Relaxed structures: VMoF6

The V and Mo atoms of VMoF6 were arranged in different patterns on the sites that they share. All patterns used one cell of 16 atoms with 4 of these sites, and the atoms and the lattice relaxed.

VMoF6 (I4/mmm), spin-polarized, relaxed in PBEsol (GPAW):
{"group": "I4/mmm", "cell": {"a": 5.608, "c": 7.929}, "sites": [["F", "4e", 0, 0, 0.2482], ["F", "8h", 0.2482, 0.2482, 0], ["Mo", "2b", 0, 0, 0.5], ["V", "2a", 0, 0, 0]]}

VMoF6 (P4/mmm), P4/mmm order with 67% unlike pairs, spin-polarized, relaxed in PBEsol (GPAW):
{"group": "P4/mmm", "cell": {"a": 5.608, "c": 3.972}, "sites": [["F", "1b", 0, 0, 0.5], ["F", "1d", 0.5, 0.5, 0.5], ["F", "4j", 0.2483, 0.2483, 0], ["Mo", "1c", 0.5, 0.5, 0], ["V", "1a", 0, 0, 0]]}
